Relaxed structures from a DFT study of Sb on N's site at the coherent twin boundary on (111) in BN (F-43m)

They can include metastable forms and reference structures, such as a clean host or a free molecule. Learned potentials proposed many of the starting structures, and made any amorphous part.

A guest at one site (B192N191Sb), relaxed in r2SCAN:
384
Lattice="7.6573 -4.4209 0 0 8.8419 0 0 0 33.382" pbc="T T T"
N 3.828 -2.21 1.524
N 6.381 -2.211 1.524
N 0 0 1.524
N 2.552 0 1.524
N 5.104 0 1.524
N 1.276 2.21 1.524
N 3.829 2.21 1.524
N 6.381 2.21 1.524
N 0 4.42 1.524
N 2.552 4.421 1.524
N 5.104 4.421 1.524
N 1.276 6.631 1.524
B 5.104 -2.947 2.042
B 1.276 -0.737 2.042
B 3.828 -0.737 2.042
B 6.381 -0.738 2.042
B 0 1.473 2.042
B 2.553 1.474 2.042
B 5.105 1.474 2.042
B 1.276 3.683 2.042
B 3.829 3.684 2.042
B 6.381 3.684 2.042
B 0 5.894 2.042
B 2.552 5.894 2.042
N 5.103 -2.947 3.601
N 1.276 -0.737 3.601
N 3.828 -0.736 3.601
N 6.38 -0.738 3.601
N 0 1.474 3.601
N 2.553 1.474 3.601
N 5.105 1.473 3.601
N 1.276 3.683 3.601
N 3.829 3.685 3.601
N 6.38 3.684 3.601
N 0 5.893 3.601
N 2.551 5.894 3.601
B 6.379 -3.684 4.119
B 2.552 -1.474 4.12
B 5.102 -1.473 4.119
B 1.277 0.737 4.119
B 3.83 0.738 4.119
B 6.381 0.734 4.119
B 0 2.947 4.12
B 2.554 2.948 4.119
B 5.104 2.947 4.12
B 1.276 5.155 4.119
B 3.826 5.159 4.119
B 0 7.367 4.119
N 6.378 -3.682 5.675
N 2.553 -1.474 5.679
N 5.101 -1.472 5.678
N 1.279 0.738 5.675
N 3.832 0.739 5.678
N 6.381 0.732 5.678
N 0 2.948 5.679
N 2.556 2.949 5.678
N 5.104 2.947 5.679
N 1.276 5.153 5.678
N 3.825 5.16 5.678
N 0 7.364 5.675
B 3.827 -2.21 6.201
B 6.374 -2.207 6.193
B 0 0 6.19
B 2.558 0.003 6.193
B 5.104 0 6.2
B 1.282 2.214 6.193
B 3.83 2.211 6.201
B 6.381 2.203 6.193
B 0 4.419 6.201
B 2.552 4.421 6.2
B 5.098 4.424 6.193
B 1.276 6.624 6.193
N 6.371 -2.201 7.747
N 0 0 7.737
N 2.565 0.003 7.747
N 1.285 2.22 7.747
N 6.377 2.197 7.747
N 5.091 4.424 7.747
N 1.28 6.618 7.747
N 3.828 -2.211 7.767
N 5.104 0 7.766
N 3.829 2.21 7.767
N 0 4.42 7.767
N 2.552 4.421 7.766
B 1.309 -0.756 8.242
B 0 1.512 8.242
B 6.347 3.665 8.242
B 5.103 -2.947 8.287
B 3.834 -0.737 8.291
B 6.378 -0.732 8.291
B 2.554 1.474 8.287
B 5.102 1.469 8.291
B 1.278 3.689 8.291
B 3.823 3.684 8.291
B 0 5.892 8.287
B 2.555 5.89 8.291
N 1.322 -0.764 9.782
N 0 1.527 9.782
N 6.335 3.657 9.782
N 5.1 -2.945 9.876
N 3.836 -0.737 9.875
N 6.377 -0.73 9.875
N 2.556 1.476 9.876
N 5.101 1.467 9.875
N 1.28 3.691 9.875
N 3.82 3.684 9.875
N 0 5.89 9.876
N 2.556 5.887 9.875
B 0 0 10.058
B 3.824 -2.208 10.41
B 6.366 -2.195 10.394
B 2.573 0.004 10.394
B 5.104 0 10.408
B 1.29 2.226 10.394
B 3.833 2.213 10.409
B 6.374 2.19 10.394
B 0 4.415 10.409
B 2.552 4.421 10.408
B 5.084 4.425 10.394
B 1.282 6.611 10.394
N 3.818 -2.205 11.983
N 6.319 -2.128 11.991
Sb 0 0 11.987
N 2.654 0.012 11.991
N 5.104 0 11.985
N 6.34 2.116 11.991
N 3.839 2.216 11.983
N 1.337 2.293 11.991
N 0 4.409 11.983
N 2.552 4.421 11.985
N 5.002 4.433 11.991
N 1.317 6.537 11.991
B 2.564 -1.481 12.519
B 5.075 -1.434 12.511
B 3.878 0.742 12.511
B 6.361 0.691 12.511
B 5.092 2.94 12.519
B 0 2.961 12.519
B 2.582 2.987 12.511
B 1.296 5.111 12.511
B 3.778 5.163 12.511
B 6.091 -3.517 12.64
B 1.566 0.904 12.64
B 0 7.033 12.64
N 2.55 -1.473 14.089
N 5.089 -1.463 14.098
N 3.845 0.744 14.098
N 6.379 0.718 14.098
N 0 2.945 14.089
N 5.106 2.948 14.089
N 2.567 2.957 14.098
N 1.277 5.139 14.098
N 3.812 5.165 14.098
N 6.317 -3.648 14.173
N 1.34 0.773 14.173
N 0 7.294 14.173
B 1.289 -0.745 14.636
B 3.828 -0.728 14.618
B 6.373 -0.742 14.618
B 0 1.489 14.636
B 5.112 1.47 14.618
B 1.283 3.679 14.618
B 3.829 3.693 14.618
B 6.367 3.676 14.636
B 2.544 5.89 14.618
B 5.071 -2.928 14.666
B 2.585 1.493 14.666
B 0 5.856 14.666
N 5.084 -2.935 16.212
N 1.279 -0.739 16.193
N 3.824 -0.733 16.185
N 6.379 -0.743 16.185
N 0 1.477 16.193
N 2.573 1.485 16.212
N 5.11 1.475 16.185
N 1.278 3.678 16.185
N 3.832 3.688 16.185
N 6.378 3.682 16.193
N 0 5.87 16.212
N 2.546 5.896 16.185
B 3.818 -2.205 16.717
B 6.375 -2.208 16.713
B 0 0 16.707
B 2.557 0.004 16.713
B 5.104 0 16.704
B 1.281 2.212 16.713
B 3.839 2.216 16.717
B 6.382 2.204 16.713
B 0 4.409 16.717
B 2.552 4.421 16.704
B 5.1 4.424 16.713
B 1.275 6.625 16.713
N 3.822 -2.207 18.274
N 6.38 -2.21 18.271
N 0 0 18.267
N 2.553 0.001 18.271
N 5.104 0 18.266
N 1.277 2.211 18.271
N 3.834 2.214 18.274
N 6.381 2.209 18.271
N 0 4.414 18.274
N 2.552 4.421 18.266
N 5.104 4.421 18.271
N 1.276 6.63 18.271
B 6.38 -3.684 18.788
B 2.55 -1.473 18.792
B 5.103 -1.473 18.788
B 1.276 0.737 18.788
B 3.83 0.738 18.788
B 6.381 0.735 18.788
B 0 2.945 18.792
B 2.554 2.948 18.788
B 5.106 2.948 18.792
B 1.276 5.155 18.788
B 3.826 5.159 18.788
B 0 7.368 18.788
N 6.381 -3.684 20.347
N 2.551 -1.473 20.35
N 5.104 -1.473 20.347
N 1.276 0.737 20.347
N 3.829 0.737 20.347
N 6.381 0.736 20.347
N 0 2.946 20.35
N 2.553 2.948 20.347
N 5.106 2.948 20.35
N 1.276 5.157 20.347
N 3.828 5.158 20.347
N 0 7.368 20.347
B 5.104 -2.947 20.865
B 1.275 -0.737 20.867
B 3.828 -0.737 20.867
B 6.38 -0.737 20.867
B 0 1.473 20.867
B 2.552 1.474 20.865
B 5.105 1.473 20.867
B 1.276 3.683 20.867
B 3.829 3.684 20.867
B 6.381 3.684 20.867
B 0 5.894 20.865
B 2.552 5.894 20.867
N 5.104 -2.947 22.425
N 1.276 -0.737 22.425
N 3.828 -0.737 22.425
N 6.381 -0.737 22.425
N 0 1.473 22.425
N 2.552 1.473 22.425
N 5.105 1.473 22.425
N 1.276 3.684 22.425
N 3.828 3.684 22.425
N 6.381 3.684 22.425
N 0 5.894 22.425
N 2.552 5.894 22.425
B 3.828 -2.211 22.943
B 6.381 -2.211 22.943
B 0 0 22.944
B 2.552 0 22.943
B 5.104 0 22.943
B 1.276 2.21 22.943
B 3.828 2.21 22.943
B 6.381 2.21 22.943
B 0 4.421 22.943
B 2.552 4.421 22.943
B 5.105 4.421 22.943
B 1.276 6.631 22.943
N 3.828 -2.211 24.501
N 6.381 -2.211 24.501
N 0 0 24.502
N 2.552 0 24.501
N 5.104 0 24.502
N 1.276 2.21 24.501
N 3.828 2.21 24.501
N 6.381 2.21 24.501
N 0 4.421 24.501
N 2.552 4.421 24.502
N 5.104 4.421 24.501
N 1.276 6.631 24.501
B 6.381 -3.684 25.025
B 2.552 -1.474 25.024
B 5.104 -1.474 25.024
B 1.276 0.737 25.025
B 3.828 0.737 25.024
B 6.381 0.737 25.024
B 0 2.947 25.024
B 2.552 2.947 25.024
B 5.104 2.947 25.024
B 1.276 5.158 25.024
B 3.828 5.158 25.024
B 0 7.368 25.025
N 6.381 -3.684 26.596
N 2.552 -1.474 26.596
N 5.104 -1.474 26.596
N 1.276 0.737 26.596
N 3.828 0.737 26.596
N 6.381 0.737 26.596
N 0 2.947 26.596
N 2.552 2.947 26.596
N 5.104 2.947 26.596
N 1.276 5.158 26.596
N 3.828 5.158 26.596
N 0 7.368 26.596
B 3.828 -2.211 27.117
B 6.381 -2.211 27.117
B 0 0 27.117
B 2.552 0 27.117
B 5.104 0 27.117
B 1.276 2.21 27.117
B 3.828 2.21 27.117
B 6.381 2.21 27.117
B 0 4.421 27.117
B 2.552 4.421 27.117
B 5.104 4.421 27.117
B 1.276 6.631 27.117
N 3.828 -2.211 28.675
N 6.381 -2.211 28.675
N 0 0 28.675
N 2.552 0 28.675
N 5.104 0 28.675
N 1.276 2.21 28.675
N 3.828 2.21 28.675
N 6.381 2.21 28.675
N 0 4.421 28.675
N 2.552 4.421 28.675
N 5.104 4.421 28.675
N 1.276 6.631 28.675
B 5.104 -2.948 29.193
B 1.276 -0.737 29.193
B 3.828 -0.737 29.193
B 6.381 -0.737 29.193
B 0 1.473 29.193
B 2.552 1.473 29.193
B 5.104 1.473 29.193
B 1.276 3.684 29.193
B 3.828 3.684 29.193
B 6.381 3.684 29.193
B 0 5.894 29.193
B 2.552 5.894 29.193
N 5.104 -2.948 30.752
N 1.276 -0.737 30.752
N 3.828 -0.737 30.752
N 6.381 -0.737 30.752
N 0 1.473 30.752
N 2.552 1.473 30.752
N 5.104 1.473 30.752
N 1.276 3.684 30.752
N 3.828 3.684 30.752
N 6.381 3.684 30.752
N 0 5.894 30.752
N 2.552 5.894 30.752
B 6.381 -3.684 31.27
B 2.552 -1.474 31.27
B 5.104 -1.474 31.27
B 1.276 0.737 31.27
B 3.828 0.737 31.27
B 6.381 0.737 31.27
B 0 2.947 31.27
B 2.552 2.947 31.27
B 5.105 2.947 31.27
B 1.276 5.158 31.27
B 3.828 5.158 31.27
B 0 7.368 31.27
N 6.381 -3.684 32.829
N 2.552 -1.474 32.829
N 5.104 -1.474 32.829
N 1.276 0.737 32.829
N 3.828 0.737 32.829
N 6.381 0.737 32.829
N 0 2.947 32.829
N 2.552 2.947 32.829
N 5.105 2.947 32.829
N 1.276 5.157 32.829
N 3.828 5.158 32.829
N 0 7.368 32.829
B 3.828 -2.211 33.347
B 6.381 -2.211 33.347
B 0 0 33.347
B 2.552 0 33.347
B 5.104 0 33.347
B 1.276 2.21 33.347
B 3.828 2.21 33.347
B 6.381 2.21 33.347
B 0 4.421 33.347
B 2.552 4.421 33.347
B 5.105 4.421 33.347
B 1.276 6.631 33.347

A guest at one site (B192N191Sb), relaxed in r2SCAN:
384
Lattice="7.6573 -4.4209 0 0 8.8419 0 0 0 33.382" pbc="T T T"
N 6.361 -2.199 1.487
N 2.56 -0.004 1.495
N 5.104 0.003 1.516
N 7.655 -0.003 1.516
N 1.277 2.218 1.495
N 3.849 2.222 1.487
N 6.385 2.21 1.516
N 2.555 4.417 1.516
N 5.107 4.424 1.516
N 7.651 4.417 1.495
N 1.277 6.608 1.487
N 3.825 6.631 1.516
B 5.099 -2.943 2.033
B 7.625 -2.929 1.989
B 3.828 -0.737 2.034
B 6.375 -0.734 2.033
B 2.586 1.492 1.989
B 5.111 1.477 2.033
B 1.277 3.683 2.034
B 3.836 3.687 2.033
B 6.382 3.684 2.034
B 0.001 5.887 2.033
B 2.552 5.887 2.033
B 1.277 8.067 1.989
N 7.61 -2.92 3.513
N 2.6 1.501 3.513
N 1.277 8.05 3.513
N 3.832 -0.739 3.61
N 6.375 -0.732 3.605
N 5.113 1.476 3.605
N 7.656 1.465 3.605
N 1.277 3.687 3.61
N 3.835 3.689 3.605
N 6.379 3.682 3.61
N 2.554 5.886 3.605
N 5.098 5.897 3.605
B 1.277 0.737 3.779
B 5.108 -1.476 4.139
B 7.65 -1.454 4.123
B 3.851 0.733 4.123
B 6.381 0.737 4.135
B 5.102 2.945 4.139
B 7.644 2.93 4.123
B 2.561 2.967 4.123
B 1.277 5.161 4.139
B 3.829 5.158 4.135
B 6.36 5.154 4.123
B 2.567 7.351 4.123
N 5.115 -1.48 5.714
N 7.616 -1.38 5.721
Sb 1.277 0.737 5.709
N 3.932 0.726 5.721
N 6.381 0.737 5.714
N 5.095 2.941 5.714
N 7.597 2.864 5.721
N 2.595 3.041 5.721
N 6.279 5.147 5.721
N 1.277 5.169 5.714
N 3.829 5.157 5.714
N 2.614 7.285 5.721
B 6.368 -2.203 6.25
B 5.155 -0.006 6.24
B 7.637 0.046 6.24
B 3.842 2.218 6.25
B 6.352 2.17 6.24
B 5.055 4.415 6.24
B 2.573 4.467 6.24
B 1.277 6.616 6.25
B 3.859 6.59 6.24
B 2.842 -0.167 6.365
B 1.277 2.544 6.365
B 7.368 4.254 6.365
N 6.383 -2.212 7.819
N 5.122 -0.008 7.827
N 7.656 0.018 7.827
N 3.828 2.209 7.819
N 6.367 2.2 7.827
N 2.555 4.439 7.827
N 5.089 4.413 7.827
N 1.277 6.633 7.819
N 3.844 6.621 7.827
N 2.616 -0.037 7.898
N 1.277 2.283 7.898
N 7.595 4.384 7.898
B 7.644 -2.94 8.367
B 3.862 -0.756 8.398
B 6.39 -0.732 8.352
B 2.566 1.481 8.367
B 5.106 1.464 8.352
B 7.649 1.478 8.352
B 1.277 3.722 8.398
B 3.821 3.689 8.352
B 6.348 3.665 8.398
B 2.561 5.899 8.352
B 5.105 5.885 8.352
B 1.277 8.09 8.367
N 7.655 -2.946 9.937
N 6.388 -0.737 9.932
N 2.555 1.475 9.937
N 5.102 1.468 9.932
N 7.655 1.479 9.932
N 3.823 3.684 9.932
N 2.556 5.9 9.932
N 5.109 5.889 9.932
N 1.277 8.102 9.937
N 3.849 -0.748 9.956
N 1.277 3.706 9.956
N 6.362 3.673 9.956
B 6.382 -2.211 10.456
B 2.558 -0.003 10.459
B 5.113 -0.004 10.463
B 1.277 2.216 10.459
B 3.829 2.21 10.456
B 6.375 2.205 10.463
B 0 4.429 10.463
B 2.554 4.429 10.463
B 5.098 4.417 10.463
B 7.652 4.418 10.459
B 1.277 6.632 10.456
B 3.836 6.626 10.463
N 6.381 -2.211 12.015
N 2.554 -0.001 12.016
N 5.109 0 12.02
N 7.656 0.003 12.02
N 1.277 2.211 12.016
N 3.829 2.21 12.015
N 6.38 2.207 12.02
N 2.555 4.424 12.02
N 5.102 4.421 12.02
N 1.277 6.631 12.015
N 3.831 6.628 12.02
N -0.001 8.841 12.016
B 6.38 -3.684 12.535
B 2.553 -1.475 12.535
B 5.106 -1.474 12.537
B 1.277 0.737 12.534
B 3.83 0.737 12.535
B 6.381 0.737 12.541
B 0 2.948 12.535
B 2.554 2.948 12.535
B 5.104 2.947 12.537
B 1.277 5.159 12.537
B 3.829 5.157 12.541
B 0 7.367 12.535
N 6.381 -3.684 14.094
N 2.553 -1.474 14.094
N 5.106 -1.474 14.096
N 1.277 0.737 14.093
N 3.829 0.737 14.094
N 6.382 0.737 14.098
N 0 2.947 14.094
N 2.553 2.947 14.094
N 5.105 2.947 14.096
N 1.277 5.158 14.096
N 3.829 5.157 14.098
N 0 7.368 14.094
B 5.105 -2.948 14.614
B 1.277 -0.737 14.613
B 3.829 -0.737 14.613
B 6.382 -0.737 14.614
B 0 1.473 14.613
B 2.553 1.473 14.613
B 5.105 1.473 14.614
B 1.277 3.684 14.613
B 3.829 3.684 14.614
B 6.381 3.684 14.613
B 0 5.894 14.614
B 2.553 5.894 14.614
N 5.106 -2.948 16.173
N 1.277 -0.737 16.172
N 3.829 -0.737 16.172
N 6.382 -0.737 16.173
N 0.001 1.473 16.172
N 2.553 1.473 16.172
N 5.105 1.473 16.173
N 1.277 3.684 16.172
N 3.829 3.684 16.173
N 6.382 3.684 16.172
N 0.001 5.895 16.173
N 2.553 5.895 16.173
B 3.829 -2.211 16.691
B 6.382 -2.211 16.691
B 0 0 16.69
B 2.553 0 16.69
B 5.105 0 16.691
B 1.277 2.21 16.69
B 3.829 2.21 16.691
B 6.381 2.21 16.691
B 0.001 4.421 16.691
B 2.553 4.421 16.691
B 5.105 4.421 16.691
B 1.277 6.631 16.691
N 3.829 -2.211 18.25
N 6.382 -2.211 18.25
N 0 0 18.249
N 2.553 0 18.249
N 5.105 0 18.25
N 1.277 2.21 18.249
N 3.829 2.21 18.25
N 6.381 2.21 18.25
N 0.001 4.421 18.25
N 2.553 4.421 18.25
N 5.105 4.421 18.25
N 1.277 6.631 18.25
B 6.382 -3.684 18.768
B 2.553 -1.474 18.768
B 5.105 -1.474 18.768
B 1.277 0.737 18.768
B 3.829 0.737 18.768
B 6.382 0.737 18.768
B 0.001 2.947 18.768
B 2.553 2.947 18.768
B 5.105 2.947 18.768
B 1.277 5.158 18.768
B 3.829 5.158 18.768
B 0 7.368 18.768
N 6.382 -3.684 20.327
N 2.553 -1.474 20.327
N 5.105 -1.474 20.327
N 1.277 0.737 20.327
N 3.829 0.737 20.327
N 6.382 0.737 20.327
N 0 2.947 20.327
N 2.553 2.947 20.327
N 5.105 2.947 20.327
N 1.277 5.158 20.327
N 3.829 5.158 20.327
N 0 7.368 20.327
B 5.105 -2.948 20.845
B 1.277 -0.737 20.845
B 3.829 -0.737 20.845
B 6.382 -0.737 20.845
B 0 1.473 20.845
B 2.553 1.473 20.845
B 5.105 1.473 20.845
B 1.277 3.684 20.845
B 3.829 3.684 20.845
B 6.382 3.684 20.845
B 0 5.894 20.845
B 2.553 5.894 20.845
N 5.105 -2.948 22.404
N 1.277 -0.737 22.404
N 3.829 -0.737 22.404
N 6.382 -0.737 22.404
N 0 1.473 22.404
N 2.553 1.473 22.404
N 5.105 1.473 22.404
N 1.277 3.684 22.404
N 3.829 3.684 22.404
N 6.381 3.684 22.404
N 0 5.894 22.404
N 2.553 5.894 22.404
B 3.829 -2.211 22.922
B 6.382 -2.211 22.922
B 0 0 22.922
B 2.553 0 22.922
B 5.105 0 22.922
B 1.277 2.21 22.922
B 3.829 2.21 22.922
B 6.382 2.21 22.922
B 0 4.421 22.922
B 2.553 4.421 22.922
B 5.105 4.421 22.922
B 1.277 6.631 22.922
N 3.829 -2.211 24.481
N 6.381 -2.211 24.481
N 0 0 24.481
N 2.553 0 24.48
N 5.105 0 24.481
N 1.277 2.21 24.481
N 3.829 2.21 24.481
N 6.382 2.21 24.481
N 0 4.421 24.481
N 2.553 4.421 24.481
N 5.105 4.421 24.481
N 1.277 6.631 24.481
B 6.381 -3.684 25.004
B 2.553 -1.474 25.004
B 5.105 -1.474 25.004
B 1.277 0.737 25.003
B 3.829 0.737 25.004
B 6.381 0.737 25.004
B 0 2.947 25.004
B 2.553 2.947 25.004
B 5.105 2.947 25.004
B 1.277 5.157 25.004
B 3.829 5.158 25.004
B 0 7.368 25.004
N 6.381 -3.684 26.575
N 2.553 -1.474 26.575
N 5.105 -1.474 26.575
N 1.277 0.737 26.574
N 3.829 0.737 26.575
N 6.381 0.737 26.575
N 0 2.947 26.575
N 2.553 2.947 26.575
N 5.105 2.947 26.575
N 1.277 5.157 26.575
N 3.829 5.158 26.575
N 0 7.368 26.575
B 3.829 -2.211 27.096
B 6.381 -2.211 27.096
B 0.001 0 27.096
B 2.553 0 27.096
B 5.105 0 27.096
B 1.277 2.21 27.096
B 3.829 2.21 27.096
B 6.382 2.21 27.096
B 0 4.421 27.096
B 2.553 4.421 27.096
B 5.105 4.421 27.096
B 1.277 6.631 27.096
N 3.829 -2.211 28.654
N 6.381 -2.211 28.654
N 0.001 0 28.653
N 2.553 0 28.653
N 5.105 0 28.654
N 1.277 2.21 28.653
N 3.829 2.21 28.654
N 6.382 2.21 28.654
N 0 4.42 28.654
N 2.553 4.42 28.654
N 5.105 4.421 28.654
N 1.277 6.631 28.654
B 5.105 -2.947 29.173
B 1.277 -0.737 29.173
B 3.828 -0.737 29.172
B 6.381 -0.737 29.173
B 0 1.473 29.173
B 2.553 1.473 29.172
B 5.106 1.474 29.173
B 1.277 3.683 29.172
B 3.83 3.684 29.173
B 6.382 3.684 29.172
B 0 5.894 29.173
B 2.553 5.894 29.173
N 5.104 -2.947 30.732
N 1.277 -0.738 30.731
N 3.828 -0.736 30.729
N 6.38 -0.736 30.732
N 0 1.474 30.731
N 2.553 1.474 30.731
N 5.106 1.474 30.732
N 1.277 3.683 30.729
N 3.83 3.685 30.732
N 6.383 3.685 30.729
N 0 5.893 30.732
N 2.553 5.893 30.732
B 6.38 -3.684 31.249
B 5.102 -1.472 31.248
B 3.83 0.737 31.249
B -0.001 2.948 31.249
B 2.554 2.948 31.249
B 5.109 2.949 31.248
B 1.277 5.154 31.249
B 0 7.367 31.249
B 2.553 7.367 31.249
B 1.277 0.737 31.25
B 6.381 0.737 31.251
B 3.829 5.158 31.251
N 6.379 -3.682 32.807
N 5.099 -1.47 32.806
N 7.655 -1.472 32.807
N 1.277 0.737 32.808
N 3.832 0.738 32.807
N 6.381 0.737 32.814
N 2.556 2.948 32.807
N 5.111 2.951 32.806
N 1.277 5.15 32.806
N 3.829 5.158 32.814
N 0.001 7.365 32.807
N 2.553 7.365 32.807
B 6.371 -2.205 33.319
B 2.556 -0.002 33.324
B 5.104 0.002 33.331
B 1.277 2.214 33.324
B 3.839 2.216 33.319
B 6.384 2.211 33.331
B -0.001 4.418 33.331
B 2.554 4.418 33.331
B 5.107 4.423 33.331
B 7.655 4.419 33.324
B 1.277 6.619 33.319
B 3.826 6.632 33.331
